Relaxed crystal structures

RhIr3Al4 (I4/mmm), relaxed in r2SCAN:
{"group": "I4/mmm", "cell": {"a": 4.23, "c": 11.951}, "sites": [["Rh", "2a", 0, 0, 0], ["Ir", "2b", 0, 0, 0.5], ["Al", "8g", 0, 0.5, 0.1241], ["Ir", "4e", 0, 0, 0.2501]]}

Ir4GaAl3 (I4/mmm), relaxed in r2SCAN:
{"group": "I4/mmm", "cell": {"a": 4.243, "c": 12.007}, "sites": [["Ga", "2a", 0, 0, 0], ["Al", "2b", 0, 0, 0.5], ["Ir", "8g", 0, 0.5, 0.1256], ["Al", "4e", 0, 0, 0.2502]]}

OsIr3Al4 (I4/mmm), relaxed in r2SCAN:
{"group": "I4/mmm", "cell": {"a": 4.231, "c": 11.959}, "sites": [["Os", "2a", 0, 0, 0], ["Ir", "2b", 0, 0, 0.5], ["Al", "8g", 0, 0.5, 0.1227], ["Ir", "4e", 0, 0, 0.2501]]}

Ru4AlSi3 (I4/mmm), relaxed in r2SCAN:
{"group": "I4/mmm", "cell": {"a": 4.127, "c": 11.706}, "sites": [["Al", "2a", 0, 0, 0], ["Si", "2b", 0, 0, 0.5], ["Ru", "8g", 0, 0.5, 0.128], ["Si", "4e", 0, 0, 0.2473]]}

Os4AlSi3 (I4/mmm), relaxed in r2SCAN:
{"group": "I4/mmm", "cell": {"a": 4.161, "c": 11.806}, "sites": [["Al", "2a", 0, 0, 0], ["Si", "2b", 0, 0, 0.5], ["Os", "8g", 0, 0.5, 0.1276], ["Si", "4e", 0, 0, 0.2472]]}

Ru4AlSi3 (P4/mmm), relaxed in r2SCAN:
{"group": "P4/mmm", "cell": {"a": 2.921, "c": 11.744}, "sites": [["Al", "1a", 0, 0, 0], ["Si", "1b", 0, 0, 0.5], ["Si", "2g", 0, 0, 0.2474], ["Ru", "2h", 0.5, 0.5, 0.1335], ["Ru", "2h", 0.5, 0.5, 0.3771]]}

Ru4AlSi3 (R3), relaxed in r2SCAN:
{"group": "R3", "cell": {"a": 6.632, "c": 8.279}, "sites": [["Ru", "3a", 0, 0, 0.128], ["Ru", "9b", 0.3416, 0.4189, 0.2774], ["Al", "3a", 0, 0, 0.834], ["Si", "9b", 0.9535, 0.2309, 0.3779]]}
